Relaxed crystal structures

Ca2ZnSi (P21/m), relaxed in r2SCAN:
{"group": "P2_1/m", "cell": {"a": 6.077, "b": 4.239, "c": 8.151, "beta": 109.82}, "sites": [["Ca", "2e", 0.2032, 0.25, 0.4217], ["Ca", "2e", 0.218, 0.25, 0.933], ["Zn", "2e", 0.619, 0.25, 0.7757], ["Si", "2e", 0.6378, 0.25, 0.2861]]}

Ho2GaSi (P21/m), relaxed in r2SCAN:
{"group": "P2_1/m", "cell": {"a": 5.718, "b": 3.916, "c": 8.319, "beta": 107.62}, "sites": [["Ho", "2e", 0.2059, 0.25, 0.4276], ["Ho", "2e", 0.7141, 0.25, 0.9316], ["Ga", "2e", 0.635, 0.25, 0.2878], ["Si", "2e", 0.139, 0.25, 0.7888]]}

Dy2PdGe (P21/m), relaxed in r2SCAN:
{"group": "P2_1/m", "cell": {"a": 5.815, "b": 4.298, "c": 7.748, "beta": 110.15}, "sites": [["Dy", "2e", 0.2219, 0.25, 0.4406], ["Dy", "2e", 0.2242, 0.25, 0.917], ["Pd", "2e", 0.6492, 0.25, 0.2888], ["Ge", "2e", 0.6758, 0.25, 0.7948]]}

HfTaBeSi (P21/m), relaxed in r2SCAN:
{"group": "P2_1/m", "cell": {"a": 5.085, "b": 3.524, "c": 7.115, "beta": 110.25}, "sites": [["Ta", "2e", 0.192, 0.25, 0.4324], ["Hf", "2e", 0.2051, 0.25, 0.9187], ["Be", "2e", 0.6468, 0.25, 0.2974], ["Si", "2e", 0.6342, 0.25, 0.7722]]}

Hf2BeSi (P21/m), relaxed in r2SCAN:
{"group": "P2_1/m", "cell": {"a": 5.2, "b": 3.572, "c": 7.49, "beta": 111.02}, "sites": [["Hf", "2e", 0.2067, 0.25, 0.4322], ["Hf", "2e", 0.2107, 0.25, 0.923], ["Be", "2e", 0.6395, 0.25, 0.2844], ["Si", "2e", 0.6399, 0.25, 0.785]]}

Lu2BeSi (P21/m), relaxed in r2SCAN:
{"group": "P2_1/m", "cell": {"a": 5.521, "b": 3.778, "c": 8.075, "beta": 111.52}, "sites": [["Lu", "2e", 0.2179, 0.25, 0.4379], ["Lu", "2e", 0.2178, 0.25, 0.9206], ["Be", "2e", 0.6106, 0.25, 0.2777], ["Si", "2e", 0.6407, 0.25, 0.7858]]}

Sc2BeSi (P21/m), relaxed in r2SCAN:
{"group": "P2_1/m", "cell": {"a": 5.309, "b": 3.689, "c": 7.726, "beta": 111.39}, "sites": [["Sc", "2e", 0.2168, 0.25, 0.4363], ["Sc", "2e", 0.2189, 0.25, 0.9227], ["Be", "2e", 0.6202, 0.25, 0.2803], ["Si", "2e", 0.641, 0.25, 0.7853]]}

Lu2BeSi (P21/m), no spin, relaxed in r2SCAN:
{"group": "P2_1/m", "cell": {"a": 5.523, "b": 3.769, "c": 8.088, "beta": 111.5}, "sites": [["Lu", "2e", 0.2182, 0.25, 0.4385], ["Lu", "2e", 0.2185, 0.25, 0.9205], ["Be", "2e", 0.6104, 0.25, 0.2783], ["Si", "2e", 0.6419, 0.25, 0.786]]}
